Tetragonal Ca6HfSe6S2 from first principles

This crystal was built from Ca6HfS8 (Fm-3m; itself a constructed crystal) by replacing 75% of the S by Se in an ordered pattern.

How was it computed?
We optimised the atoms and lattice with plane-wave r2SCAN in VASP, keeping the symmetry. We then ran G0W0@r2SCAN (VASP) on the result. For comparison we relaxed it with PBEsol (VASP).

Computing times, on virtual CPUs of a shared Intel Xeon server
Method | k-points | One run
r2SCAN (VASP) | 4×4×4 | 4 min on 4 CPUs
PBEsol (VASP) | 4×4×4 | 2.4 min on 2 CPUs
LAK (VASP) | 4×4×4 | 10 min on 2 CPUs
r2SCAN0 (VASP) | 2×2×2 | 5.9 min on 6 CPUs
HSE06 (VASP) | 2×2×2 | 4.2 min on 16 CPUs
G0W0@r2SCAN (VASP) | 2×2×2 | 32 min on 16 CPUs
evGW0@r2SCAN (VASP) | 2×2×2 | 11 min on 16 CPUs
One run is the wall time to compute the 15-atom cell from scratch, at fixed geometry with those k-points, plus any analysis of its bands, orbitals and charges, which differs between methods. Semilocal runs correct the energies, forces and stresses of HSE06 (VASP) for a coarse k-mesh, and a single run's time leaves them out.

The G0W0@r2SCAN gap is rough, as its basis and k-mesh aren't fully converged. The formation energy's elemental references include the S8 molecule.

What does the calculation predict?
Property | r2SCAN | G0W0@r2SCAN | PBEsol
Band gap (eV) | 2.33 | 3.59 | 1.75
Formation energy (eV/atom) | −2.200 | n/a | −1.931
Volume per atom (Å³) | 26.53 | n/a | 25.66
Bulk modulus (GPa) | 48 | n/a | 48
Harmonic-mean electron mass (m_e) | 0.559 | n/a | 0.495
Harmonic-mean hole mass (m_e) | 0.59 | n/a | 0.51

In r2SCAN the gap is direct; the valence edge is mainly Se p; the conduction edge is mainly Hf d and Ca d. The self-consistent evGW0@r2SCAN in the program VASP gives a band gap of 3.60 eV.

What is known of its stability?
At 0 K, PBEsol finds no imaginary vibration at the zone centre. Its r2SCAN energy of mixing from Ca6HfS8 and Ca6HfSe8 in the Fm-3m structure is +8 meV/atom.

Where are the atoms?
The crystal is tetragonal, I4/mmm (No. 139), with a = 8.223 Å, c = 11.770 Å. Its sites are Se 4d (0, 1/2, 1/4), 8h (0.234, 0.234, 0); S 4e (0, 0, 0.2185); Ca 8f (1/4, 1/4, 1/4), 4c (0, 1/2, 0); Hf 2a (0, 0, 0). Hf has 2 S at 2.57 and 4 Se at 2.72 Å.